Relaxed structures from a DFT study of interstitial H in amorphous In-Ga oxide (In:Ga = 1:1)

They can include metastable forms and reference structures, such as a clean host or a free molecule. Learned potentials proposed many of the starting structures, and made any amorphous part.

A periodic cell (Ga36HIn36O108, charge +1), relaxed in r2SCAN:
181
Lattice="13.2648 0 0 0 13.2648 0 0 0 13.2648" pbc="T T T"
In 3.494 6.734 0.022
In 3.876 0.235 0.101
O 7.963 4.607 0.168
Ga 6.909 3.056 0.323
In 3.31 3.35 0.325
O 1.215 3.73 0.425
O 7.584 11.754 0.529
Ga 6.945 6.031 0.719
O 8.098 1.77 0.817
O 7.999 7.533 0.789
In 7.453 9.585 0.777
In 12.706 2.546 0.926
O 11.856 8.254 0.934
O 9.53 9.616 0.997
O 5.307 3.159 1.147
O 2.852 1.488 1.44
O 10.605 2.641 1.439
O 3.344 5.165 1.429
O 4.536 12.06 1.417
In 4.04 10.041 1.482
O 10.257 5.415 1.644
O 3.944 7.977 1.647
In 0.577 8.467 1.556
In 0.883 12.162 1.593
In 9.988 7.57 1.706
O 1.87 10.174 1.706
Ga 10.371 11.222 1.659
Ga 6.333 12.128 1.856
O 13.217 0.769 1.955
O 12.246 11.425 2.276
O 9.879 12.925 2.277
In 1.455 4.801 2.467
O 6.447 5.752 2.483
O 0.72 6.709 2.555
O 6.666 10.45 2.582
O 12.98 3.663 2.719
O 6.518 0.404 2.784
In 8.451 1.133 2.799
Ga 10.326 3.894 2.813
In 4.879 4.228 2.914
In 11.611 0.286 3.215
Ga 2.484 1.704 3.207
O 2.885 3.48 3.413
O 10.365 10.133 3.407
In 4.264 7.596 3.633
O 1.612 12.173 3.601
O 8.921 2.975 3.706
O 9.111 7.515 3.687
O 0.169 9.209 3.708
O 4.161 9.891 3.663
Ga 7.337 6.722 3.781
In 2.108 10.143 3.983
Ga 12.116 10.473 3.96
O 5.923 2.987 4.348
O 6.21 8.033 4.303
O 3.552 0.854 4.43
O 4.321 5.631 4.367
O 10.957 4.489 4.453
In 5.579 0.897 4.597
O 1.04 1.654 4.626
O 11.34 1.818 4.571
In 0.404 7.14 4.58
In 6.08 10.2 4.586
O 2.443 7.952 4.663
In 12.816 3.4 4.776
O 1.174 5.155 4.804
Ga 9.652 9.213 4.821
O 8.77 0.57 4.895
O 12.363 12.186 4.865
Ga 0.731 13.075 4.927
O 7.8 5.495 5.09
In 9.915 6.062 5.285
O 11.762 7.083 5.295
O 6.107 12.262 5.326
Ga 9.613 2.195 5.366
Ga 2.919 5.17 5.457
O 8.189 10.212 5.484
Ga 6.898 3.95 5.564
O 11.412 9.847 5.746
O 2.131 10.119 6.06
In 8.085 12.293 6.078
In 2.67 1.626 6.206
O 9.523 8.023 6.346
O 7.983 2.766 6.465
Ga 2.528 8.287 6.545
O 2.762 3.709 6.606
O 5.827 9.382 6.626
O 1.62 13.071 6.555
O 4.678 1.533 6.846
O 3.393 6.532 6.752
O 12.884 3.912 6.911
O 0.795 7.717 6.942
O 5.715 4.405 7.019
In 11.647 11.47 6.996
In 11.649 8.108 7.085
O 12.12 0.201 7.24
O 10.39 2.43 7.174
O 9.933 5.282 7.25
In 7.755 8.783 7.157
Ga 2.101 11.437 7.272
O 9.733 12.368 7.418
In 5.225 6.359 7.627
Ga 11.199 4.019 7.731
O 3.876 11.705 7.695
Ga 1.262 3.805 7.762
O 7.2 6.866 7.871
Ga 4.764 10.115 7.863
Ga 4.956 3.03 7.959
O 7.06 12.337 7.984
Ga 10.587 0.82 8.139
O 3.41 8.874 8.101
O 1.532 2.027 8.213
O 0.46 11.312 8.172
In 5.243 13.244 8.166
Ga 8.056 2.527 8.313
Ga 8.611 5.781 8.491
O 11.448 9.73 8.546
Ga 0.83 6.826 8.57
O 12.274 6.816 8.612
In 0.258 0.314 8.681
O 6.321 2.081 8.868
O 1.74 5.238 8.856
O 8.232 9.83 8.899
O 8.917 1.049 9.03
Ga 8.473 12.467 9.213
O 8.32 4.1 9.285
O 3.88 3.457 9.439
O 11.384 4.182 9.542
O 9.563 7.007 9.491
Ga 9.948 9.922 9.643
O 5.241 10.018 9.638
O 11.676 0.978 9.736
O 4.731 6.228 9.687
O 4.16 0.627 9.759
In 0.031 10.017 9.796
O 1.447 7.992 9.893
Ga 3.275 5.12 10.032
O 10.043 11.737 9.966
In 2.462 1.944 10.243
In 3.346 9.058 10.218
O 1.454 0.166 10.3
In 11.357 6.148 10.344
Ga 6.935 10.034 10.306
O 1.967 10.503 10.669
O 7.392 11.79 10.715
In 5.477 1.726 10.882
In 11.84 2.725 10.949
O 0.728 3.046 10.864
O 7.49 5.975 10.952
O 12.807 11.634 11.097
Ga 8.056 4.227 11.221
O 0.008 5.973 11.228
Ga 5.799 6.912 11.191
Ga 8.738 7.411 11.165
O 7.063 8.422 11.211
O 12.485 8.721 11.257
O 9.667 9.087 11.252
Ga 1.321 12.04 11.453
In 11.065 12.798 11.51
Ga 0.653 7.625 11.584
O 6.705 3.089 11.721
O 4.252 7.993 11.679
O 2.694 5.092 11.777
O 9.654 3.417 11.929
O 9.116 0.417 12.002
Ga 0.763 4.489 12.034
O 3.624 1.985 12.054
O 10.129 6.356 12.086
Ga 7.527 12.802 12.311
O 5.862 0.37 12.441
O 11.56 1.358 12.577
H 5.188 9.063 12.62
O 12.082 4.104 12.684
In 11.139 9.497 12.669
O 5.507 6.093 12.852
Ga 9.717 1.83 13.109
Ga 10.34 4.797 13.141
O 1.607 7.766 13.087
O 10.98 11.482 13.148
O 1.996 12.463 13.085
O 5.521 9.789 13.2

A periodic cell (Ga36In36O108), relaxed in r2SCAN:
180
Lattice="13.2648 0 0 0 13.2648 0 0 0 13.2648" pbc="T T T"
In 3.838 0.267 0.095
Ga 6.942 3.194 0.34
In 3.307 3.39 0.315
O 8.044 4.706 0.267
O 1.206 3.744 0.43
O 7.691 11.926 0.665
O 8.083 1.855 0.826
Ga 7.029 6.16 0.774
In 7.528 9.7 0.818
In 12.689 2.552 0.941
O 8.09 7.664 0.945
O 11.871 8.234 0.908
O 9.603 9.838 0.936
O 5.314 3.215 1.125
In 4.166 10.031 1.331
O 3.342 5.209 1.421
Ga 10.454 11.453 1.373
O 4.527 12.057 1.364
O 2.857 1.526 1.451
O 10.591 2.69 1.465
O 4.123 8.005 1.543
In 0.596 8.46 1.52
O 1.91 10.156 1.633
In 0.822 12.117 1.577
O 10.284 5.51 1.69
O 13.142 0.719 1.947
In 10.071 7.752 1.942
Ga 6.31 12.171 1.877
O 9.923 13.008 2.204
O 12.141 11.371 2.294
In 1.455 4.816 2.461
O 6.42 5.792 2.499
O 0.734 6.723 2.558
O 6.61 10.463 2.567
O 13.037 3.617 2.733
O 6.468 0.456 2.789
In 8.415 1.153 2.778
Ga 10.27 3.957 2.807
In 4.881 4.236 2.91
Ga 2.477 1.729 3.219
In 11.591 0.306 3.297
O 10.507 9.478 3.345
O 2.887 3.504 3.413
O 1.615 12.148 3.539
In 4.267 7.59 3.562
O 4.194 9.868 3.574
O 8.921 2.966 3.734
O 0.231 9.212 3.686
O 9.024 7.377 3.805
Ga 7.277 6.662 3.879
In 2.165 10.134 3.921
Ga 12.069 10.348 3.918
O 5.896 2.965 4.337
O 3.53 0.858 4.44
O 10.983 4.502 4.42
O 4.304 5.635 4.353
O 6.158 7.998 4.385
In 5.55 0.885 4.625
O 1.024 1.631 4.598
In 0.419 7.158 4.589
O 2.478 7.934 4.636
In 6.072 10.154 4.607
O 11.343 1.812 4.67
O 8.825 0.485 4.82
In 12.814 3.407 4.78
O 1.155 5.161 4.81
O 12.369 12.152 4.833
Ga 9.644 9.081 4.887
Ga 0.753 13.037 4.878
O 7.768 5.416 5.155
In 9.916 6.017 5.312
O 11.771 7.073 5.313
O 6.129 12.234 5.262
Ga 9.581 2.121 5.383
O 8.205 10.164 5.419
Ga 2.907 5.158 5.452
Ga 6.874 3.876 5.585
O 11.399 9.855 5.723
O 2.256 10.114 6.006
In 8.081 12.245 6.063
In 2.633 1.602 6.234
O 7.908 2.608 6.439
O 9.538 7.978 6.435
Ga 2.595 8.295 6.528
O 1.643 13.029 6.485
O 2.705 3.689 6.592
O 5.878 9.434 6.719
O 3.394 6.514 6.752
O 4.655 1.524 6.863
O 12.843 3.861 6.92
O 0.84 7.74 6.914
O 5.694 4.379 7.01
In 11.678 11.466 6.952
In 11.65 8.109 7.095
O 9.917 5.188 7.232
Ga 2.155 11.427 7.225
O 10.281 2.341 7.253
In 7.795 8.825 7.262
O 9.756 12.322 7.313
O 12.122 0.16 7.362
In 5.244 6.358 7.592
Ga 11.161 3.918 7.746
O 3.898 11.702 7.734
Ga 1.225 3.76 7.777
O 7.214 6.856 7.843
O 6.969 12.266 7.947
Ga 4.964 3.019 7.978
Ga 4.84 10.146 8
O 3.49 8.854 8.107
O 0.534 11.251 8.116
Ga 10.496 0.687 8.195
O 1.485 1.983 8.233
In 5.228 13.263 8.216
Ga 8.083 2.393 8.298
Ga 8.6 5.74 8.454
Ga 0.846 6.813 8.521
O 11.498 9.729 8.537
O 12.293 6.802 8.589
O 8.389 10.081 8.746
O 1.727 5.216 8.846
In 0.187 0.204 8.866
O 6.321 2.086 8.893
O 8.807 0.851 9.032
O 8.352 4.02 9.217
Ga 8.321 12.13 9.228
O 3.855 3.438 9.424
O 9.572 6.996 9.407
O 11.375 4.182 9.539
O 4.797 6.106 9.639
Ga 9.974 9.928 9.623
O 4.2 0.644 9.824
O 11.599 1.04 9.779
O 1.412 7.996 9.846
In 0.044 10.017 9.753
O 5.077 10.152 9.839
Ga 3.281 5.114 10.014
O 10.026 11.751 9.966
In 2.464 1.966 10.238
In 3.28 9.044 10.224
O 1.634 0.115 10.26
In 11.359 6.147 10.314
O 1.884 10.425 10.828
O 12.837 11.858 10.758
In 5.5 1.765 10.925
O 0.703 3.029 10.893
O 7.527 5.922 10.873
O 7.333 11.691 10.882
In 11.802 2.778 10.996
O 7.031 8.348 11.023
Ga 8.1 4.19 11.112
Ga 8.717 7.416 11.053
O 0.012 5.982 11.214
Ga 5.81 6.874 11.152
O 9.675 9.059 11.211
Ga 6.358 10.094 11.156
O 12.528 8.778 11.266
Ga 1.31 12.051 11.445
In 11.045 12.871 11.426
O 4.174 7.826 11.547
Ga 0.665 7.635 11.565
O 6.726 3.153 11.741
O 2.704 5.045 11.764
O 9.646 3.444 11.939
Ga 0.749 4.498 12.04
O 10.113 6.377 12.019
O 9.136 0.433 12.072
O 3.619 2.012 12.062
Ga 7.527 12.853 12.366
O 5.853 0.4 12.478
O 11.558 1.39 12.61
In 11.113 9.426 12.648
O 12.051 4.155 12.714
O 5.613 6.135 12.869
O 5.791 10 12.944
O 11.285 11.491 12.985
Ga 9.721 1.875 13.146
O 1.622 7.719 13.073
O 1.924 12.519 13.086
Ga 10.28 4.895 13.175
In 3.551 6.732 13.238

A periodic cell (Ga36In36O108), relaxed in HSE06:
180
Lattice="13.2648 0 0 0 13.2648 0 0 0 13.2648" pbc="T T T"
In 3.828 0.257 0.094
In 3.294 3.366 0.349
O 8.013 4.711 0.273
Ga 6.937 3.196 0.351
O 1.2 3.733 0.413
O 7.68 11.925 0.663
O 8.094 1.871 0.841
Ga 7.023 6.167 0.788
In 7.527 9.7 0.842
In 12.69 2.554 0.937
O 11.856 8.248 0.917
O 9.596 9.843 0.945
O 8.082 7.671 0.982
O 5.31 3.225 1.137
O 4.529 12.04 1.34
O 10.604 2.704 1.448
O 3.324 5.206 1.392
In 4.154 10.026 1.354
Ga 10.459 11.453 1.371
O 2.864 1.504 1.459
In 0.587 8.45 1.519
O 4.099 8.009 1.558
O 1.9 10.141 1.643
In 0.829 12.106 1.586
O 10.275 5.509 1.668
O 13.124 0.701 1.916
In 10.064 7.754 1.947
Ga 6.301 12.167 1.87
O 9.931 12.99 2.235
O 12.149 11.353 2.278
In 1.461 4.827 2.456
O 6.422 5.792 2.514
O 0.723 6.722 2.562
O 6.602 10.469 2.574
O 13.08 3.597 2.729
O 6.479 0.444 2.787
In 8.422 1.136 2.777
Ga 10.251 3.958 2.788
In 4.89 4.235 2.918
Ga 2.484 1.736 3.224
In 11.609 0.305 3.288
O 2.896 3.507 3.368
O 10.514 9.463 3.356
O 1.624 12.131 3.535
In 4.267 7.594 3.57
O 4.191 9.87 3.585
O 8.932 2.946 3.725
O 0.237 9.21 3.696
O 9.032 7.367 3.816
Ga 7.28 6.661 3.892
In 2.164 10.122 3.933
Ga 12.074 10.344 3.91
O 4.284 5.637 4.33
O 3.543 0.882 4.448
O 5.899 2.959 4.35
O 10.99 4.518 4.381
O 6.156 8.002 4.378
In 5.555 0.876 4.608
O 1.034 1.62 4.584
O 11.343 1.811 4.644
In 0.423 7.156 4.589
O 2.481 7.932 4.645
In 6.074 10.156 4.61
O 8.797 0.489 4.83
In 12.804 3.404 4.758
O 1.166 5.172 4.798
O 12.381 12.158 4.812
Ga 9.648 9.086 4.894
Ga 0.771 13.03 4.87
O 7.775 5.406 5.154
In 9.936 6.017 5.306
O 11.785 7.073 5.335
O 6.141 12.237 5.252
Ga 9.583 2.106 5.378
O 8.21 10.166 5.419
Ga 2.907 5.174 5.455
Ga 6.88 3.869 5.596
O 11.406 9.866 5.724
O 2.268 10.109 6.013
In 8.078 12.243 6.069
In 2.635 1.601 6.237
O 9.546 7.986 6.438
O 7.925 2.622 6.458
Ga 2.599 8.288 6.537
O 1.664 13.023 6.468
O 2.691 3.687 6.568
O 3.432 6.519 6.742
O 5.898 9.461 6.73
O 4.639 1.515 6.892
O 12.846 3.855 6.894
O 0.853 7.729 6.923
In 11.672 11.469 6.945
O 5.694 4.361 7.021
In 11.652 8.12 7.098
O 10.311 2.324 7.223
O 9.926 5.174 7.215
Ga 2.159 11.426 7.226
In 7.798 8.82 7.263
O 9.762 12.33 7.296
O 12.129 0.137 7.381
In 5.254 6.323 7.619
Ga 11.169 3.9 7.725
O 3.901 11.692 7.749
Ga 1.226 3.76 7.76
O 7.217 6.847 7.826
Ga 4.96 3.004 7.994
Ga 4.837 10.133 8.009
O 6.972 12.303 7.952
O 3.491 8.849 8.117
O 0.551 11.262 8.13
Ga 10.499 0.687 8.188
O 1.482 1.986 8.228
In 5.211 13.255 8.229
Ga 8.064 2.393 8.314
Ga 8.603 5.724 8.429
Ga 0.839 6.824 8.534
O 11.507 9.743 8.537
O 12.288 6.835 8.603
O 8.403 10.085 8.726
O 1.72 5.223 8.826
In 0.185 0.205 8.881
O 6.314 2.09 8.917
O 8.814 0.858 9.021
O 8.345 4.024 9.222
Ga 8.313 12.137 9.234
O 3.835 3.445 9.416
O 9.566 6.96 9.399
O 11.385 4.16 9.519
O 4.79 6.104 9.649
Ga 9.979 9.942 9.617
O 4.202 0.663 9.828
O 11.599 1.04 9.776
In 0.043 10.046 9.766
O 5.074 10.142 9.848
O 1.408 8 9.86
Ga 3.266 5.12 10.007
O 10.014 11.759 9.97
In 2.465 1.975 10.237
In 3.27 9.049 10.229
O 1.622 0.14 10.275
In 11.351 6.112 10.292
O 1.892 10.446 10.81
O 12.84 11.881 10.769
In 5.49 1.766 10.945
O 0.708 3.039 10.879
O 7.512 5.927 10.891
O 7.327 11.686 10.883
In 11.826 2.772 10.986
Ga 8.717 7.406 11.031
O 7.036 8.349 11.014
Ga 8.084 4.2 11.124
O 13.252 5.992 11.222
Ga 5.804 6.886 11.165
O 9.702 9.036 11.186
Ga 6.352 10.087 11.167
O 12.562 8.84 11.304
Ga 1.317 12.061 11.445
In 11.033 12.88 11.426
O 4.159 7.828 11.544
Ga 0.651 7.64 11.568
O 2.681 5.066 11.745
O 6.726 3.142 11.751
O 9.633 3.463 11.946
Ga 0.761 4.505 12.026
O 10.117 6.363 11.991
O 9.125 0.439 12.078
O 3.612 2.015 12.074
Ga 7.522 12.847 12.365
O 5.842 0.388 12.473
O 11.545 1.4 12.591
O 12.054 4.144 12.696
In 11.1 9.427 12.65
O 5.607 6.178 12.887
O 5.809 9.984 12.956
O 11.244 11.488 12.969
Ga 9.714 1.895 13.132
O 1.607 7.71 13.078
O 1.924 12.503 13.094
Ga 10.306 4.899 13.158
In 3.543 6.743 13.241

A periodic cell (Ga36HIn36O108, charge +1), relaxed in r2SCAN:
181
Lattice="13.2648 0 0 0 13.2648 0 0 0 13.2648" pbc="T T T"
In 3.52 6.724 0.024
In 3.897 0.222 0.07
O 8.043 4.595 0.242
Ga 6.941 3.075 0.32
In 3.308 3.345 0.312
O 1.19 3.715 0.451
O 7.602 11.748 0.508
Ga 6.991 6.025 0.722
O 8.092 1.725 0.754
O 8.035 7.536 0.772
In 7.475 9.581 0.765
In 12.657 2.533 0.853
O 11.893 8.309 0.938
O 9.553 9.631 0.992
O 5.323 3.174 1.126
O 10.539 2.905 1.186
O 2.872 1.465 1.416
O 3.322 5.158 1.415
O 4.56 12.06 1.399
In 0.616 8.468 1.54
In 4.061 10.042 1.48
Ga 10.391 11.239 1.644
In 0.898 12.185 1.575
O 10.353 5.493 1.696
In 10.03 7.588 1.697
O 3.925 7.979 1.652
O 1.888 10.191 1.699
Ga 6.357 12.133 1.839
O 13.203 0.8 1.926
O 9.92 12.963 2.234
O 12.267 11.448 2.283
In 1.384 4.776 2.431
O 6.432 5.787 2.475
O 0.696 6.694 2.532
O 6.676 10.452 2.568
O 12.74 3.709 2.693
O 6.55 0.411 2.763
In 8.478 1.157 2.758
Ga 10.57 3.946 2.813
In 4.863 4.243 2.882
In 11.645 0.241 3.235
Ga 2.512 1.678 3.183
O 2.835 3.472 3.348
O 10.375 10.168 3.406
O 9.092 2.963 3.602
In 4.272 7.596 3.633
O 1.636 12.203 3.581
O 9.119 7.544 3.684
O 0.192 9.208 3.691
O 4.17 9.896 3.662
Ga 7.349 6.742 3.764
In 2.12 10.159 3.971
Ga 12.132 10.458 3.956
O 5.946 3.007 4.305
O 4.302 5.619 4.348
O 6.214 8.041 4.303
O 3.592 0.877 4.419
In 5.622 0.915 4.577
O 1.065 1.655 4.608
O 11.416 1.773 4.585
O 10.955 4.421 4.602
In 0.405 7.138 4.559
In 6.095 10.212 4.576
O 2.441 7.94 4.654
In 12.854 3.377 4.803
O 1.155 5.128 4.759
Ga 9.665 9.218 4.811
O 8.795 0.603 4.866
O 12.405 12.157 4.875
Ga 0.754 13.076 4.93
O 7.807 5.505 5.066
Ga 9.672 2.239 5.306
In 9.913 6.068 5.271
O 11.762 7.089 5.265
O 6.134 12.279 5.307
Ga 2.902 5.172 5.441
Ga 6.892 3.973 5.547
O 8.203 10.222 5.469
O 11.429 9.829 5.736
O 2.137 10.114 6.049
In 8.12 12.313 6.045
In 2.702 1.627 6.198
O 9.531 8.026 6.342
O 8.006 2.788 6.406
Ga 2.523 8.277 6.538
O 1.659 13.069 6.542
O 2.751 3.709 6.579
O 5.837 9.395 6.609
O 3.395 6.525 6.736
O 4.71 1.539 6.835
O 12.913 3.907 6.924
O 0.796 7.69 6.939
O 5.714 4.409 7.003
In 11.673 11.451 6.993
O 10.4 2.441 7.15
In 11.654 8.079 7.082
In 7.76 8.789 7.136
O 12.155 0.193 7.217
O 9.954 5.318 7.245
Ga 2.124 11.432 7.264
O 9.766 12.363 7.386
In 5.223 6.358 7.628
Ga 11.209 4.037 7.701
O 3.897 11.699 7.696
Ga 1.284 3.793 7.775
O 7.2 6.873 7.86
Ga 4.777 10.105 7.858
Ga 4.994 3.025 7.96
O 7.092 12.331 7.958
Ga 10.613 0.818 8.094
O 3.421 8.863 8.087
In 5.277 13.238 8.147
O 1.563 2.013 8.205
Ga 8.095 2.519 8.247
O 0.48 11.303 8.158
Ga 8.628 5.807 8.475
O 11.469 9.711 8.535
Ga 0.826 6.806 8.58
O 12.272 6.804 8.631
In 0.278 0.305 8.673
O 6.366 2.083 8.852
O 1.765 5.23 8.858
O 8.253 9.803 8.889
O 8.942 1.041 8.984
O 8.32 4.104 9.216
Ga 8.497 12.456 9.194
O 3.906 3.449 9.429
O 11.396 4.174 9.511
O 9.578 6.994 9.516
Ga 9.966 9.884 9.636
O 5.264 9.977 9.628
O 4.2 0.635 9.739
O 11.692 0.962 9.708
O 4.743 6.213 9.69
In 0.055 9.998 9.778
O 1.461 7.991 9.879
O 10.06 11.708 9.939
Ga 3.29 5.102 10.042
In 2.488 1.928 10.232
In 3.366 9.034 10.211
O 1.494 0.141 10.274
Ga 6.961 9.999 10.294
In 11.364 6.107 10.381
O 1.99 10.487 10.661
O 7.405 11.761 10.687
In 5.506 1.74 10.87
In 11.845 2.715 10.908
O 0.751 3.018 10.862
O 7.507 5.948 10.959
Ga 8.079 4.196 11.124
O 12.826 11.625 11.069
O 0.052 5.97 11.194
Ga 5.824 6.893 11.195
Ga 8.767 7.377 11.204
O 7.089 8.398 11.219
O 12.51 8.722 11.254
O 9.688 9.07 11.258
Ga 1.339 12.023 11.435
In 11.076 12.78 11.473
Ga 0.673 7.623 11.576
O 6.711 3.123 11.718
O 4.272 7.972 11.677
O 9.639 3.393 11.837
O 2.707 5.051 11.788
O 9.107 0.39 11.922
O 3.644 1.982 12.042
Ga 0.751 4.47 12.026
O 10.128 6.295 12.118
Ga 7.527 12.777 12.277
O 5.869 0.35 12.402
O 11.539 1.339 12.542
O 12.096 4.103 12.597
H 5.202 9.046 12.618
In 11.167 9.511 12.657
O 5.542 6.083 12.864
Ga 9.679 1.823 13.004
O 1.634 7.758 13.074
O 11.012 11.496 13.137
O 2.006 12.463 13.065
Ga 10.284 4.697 13.224
O 5.536 9.771 13.2

A periodic cell (Ga36HIn36O108, charge +1), relaxed in HSE06:
181
Lattice="13.2648 0 0 0 13.2648 0 0 0 13.2648" pbc="T T T"
In 3.498 6.737 0.002
In 3.881 0.22 0.087
O 7.937 4.619 0.151
Ga 6.92 3.061 0.323
In 3.312 3.316 0.352
O 1.229 3.719 0.387
O 7.573 11.736 0.509
Ga 6.947 6.044 0.719
O 8.129 1.798 0.826
O 8.004 7.54 0.834
In 7.468 9.581 0.811
In 12.73 2.55 0.912
O 11.852 8.247 0.938
O 9.543 9.616 0.992
O 5.318 3.159 1.147
O 2.873 1.46 1.439
O 10.641 2.648 1.418
O 3.347 5.156 1.384
O 4.547 12.031 1.378
In 0.582 8.451 1.539
In 4.028 10.022 1.468
O 10.254 5.412 1.6
O 3.913 7.966 1.646
Ga 10.409 11.212 1.64
In 0.896 12.149 1.58
In 9.994 7.566 1.712
O 1.869 10.158 1.688
Ga 6.332 12.116 1.838
O 13.205 0.746 1.905
O 12.269 11.406 2.255
O 9.908 12.905 2.279
In 1.489 4.817 2.452
O 6.461 5.744 2.483
O 0.724 6.708 2.549
O 6.7 10.464 2.593
O 13.069 3.633 2.701
O 6.537 0.391 2.762
In 8.47 1.1 2.783
Ga 10.297 3.891 2.774
In 4.905 4.221 2.91
In 11.636 0.284 3.194
Ga 2.505 1.71 3.202
O 2.916 3.48 3.357
O 10.4 10.105 3.398
In 4.276 7.594 3.617
O 4.178 9.887 3.638
O 1.636 12.154 3.574
O 8.94 2.94 3.688
O 9.13 7.499 3.685
O 0.195 9.209 3.705
Ga 7.35 6.712 3.782
Ga 12.141 10.472 3.946
In 2.129 10.131 3.97
O 5.942 2.972 4.347
O 4.318 5.629 4.331
O 6.217 8.028 4.282
O 3.578 0.873 4.427
O 10.982 4.512 4.375
O 11.357 1.816 4.537
In 5.596 0.883 4.563
O 1.065 1.641 4.596
In 0.424 7.14 4.568
In 6.093 10.195 4.574
In 12.818 3.397 4.733
O 2.466 7.95 4.656
O 1.203 5.171 4.78
Ga 9.674 9.218 4.817
O 12.391 12.194 4.83
O 8.779 0.55 4.881
Ga 0.766 13.065 4.898
O 7.829 5.474 5.072
Ga 9.628 2.161 5.346
In 9.952 6.059 5.263
O 11.793 7.081 5.304
O 6.135 12.261 5.293
Ga 2.937 5.185 5.449
O 8.213 10.21 5.477
Ga 6.924 3.932 5.56
O 11.437 9.858 5.743
O 2.182 10.12 6.042
In 8.093 12.285 6.072
In 2.683 1.623 6.197
O 9.548 8.026 6.333
O 8.009 2.757 6.467
Ga 2.552 8.285 6.536
O 1.649 13.066 6.522
O 2.757 3.705 6.568
O 5.866 9.41 6.617
O 3.446 6.539 6.73
O 4.672 1.525 6.865
O 12.895 3.902 6.864
O 0.825 7.717 6.933
O 5.732 4.383 7.013
In 11.655 11.467 6.989
O 10.427 2.401 7.132
In 11.668 8.121 7.073
In 7.778 8.775 7.14
O 9.954 5.256 7.213
O 12.141 0.168 7.251
Ga 2.124 11.439 7.251
O 9.744 12.367 7.404
In 5.252 6.323 7.631
Ga 1.269 3.802 7.727
Ga 11.216 3.989 7.693
O 3.895 11.702 7.694
O 7.219 6.851 7.825
Ga 4.779 10.11 7.849
Ga 4.971 3.015 7.965
O 7.071 12.372 7.971
Ga 10.606 0.813 8.126
O 3.428 8.875 8.094
O 1.535 2.027 8.192
O 0.497 11.312 8.162
In 5.244 13.241 8.17
Ga 8.056 2.524 8.316
Ga 8.626 5.758 8.447
O 11.468 9.75 8.535
Ga 0.842 6.842 8.563
O 12.288 6.856 8.611
In 0.272 0.312 8.687
O 1.743 5.245 8.815
O 6.332 2.085 8.88
O 8.251 9.822 8.877
O 8.938 1.055 9.013
Ga 8.481 12.483 9.201
O 8.329 4.102 9.276
O 3.872 3.469 9.413
O 11.41 4.157 9.503
O 9.573 6.97 9.452
Ga 9.963 9.942 9.624
O 5.254 10.022 9.621
O 11.697 0.991 9.712
O 4.745 6.223 9.673
O 4.186 0.649 9.756
In 0.044 10.055 9.798
O 1.467 7.992 9.889
Ga 3.272 5.133 10.001
O 10.044 11.75 9.962
In 2.484 1.958 10.226
In 3.353 9.074 10.205
O 1.499 0.177 10.272
In 11.362 6.109 10.295
Ga 6.95 10.033 10.275
O 1.979 10.512 10.666
O 7.407 11.785 10.694
O 0.752 3.055 10.835
In 5.487 1.725 10.895
In 11.882 2.717 10.926
O 7.491 5.979 10.944
O 12.83 11.701 11.047
Ga 8.752 7.4 11.108
Ga 8.055 4.238 11.227
O 13.257 5.982 11.218
Ga 5.808 6.928 11.181
O 7.085 8.421 11.171
O 9.707 9.06 11.209
O 12.545 8.793 11.283
Ga 1.343 12.061 11.433
In 11.067 12.796 11.514
Ga 0.66 7.627 11.566
O 6.726 3.071 11.719
O 2.682 5.129 11.734
O 4.257 8.006 11.655
O 9.656 3.437 11.93
O 9.121 0.408 12.016
Ga 0.79 4.499 12.003
O 10.147 6.344 12.031
O 3.634 1.986 12.053
Ga 7.532 12.786 12.296
O 5.864 0.351 12.426
O 11.56 1.365 12.543
H 5.208 9.04 12.632
O 12.105 4.09 12.652
In 11.131 9.464 12.662
O 5.517 6.141 12.851
Ga 9.73 1.849 13.088
Ga 10.388 4.81 13.102
O 1.602 7.742 13.078
O 11.006 11.451 13.121
O 2.003 12.459 13.074
O 5.539 9.738 13.239
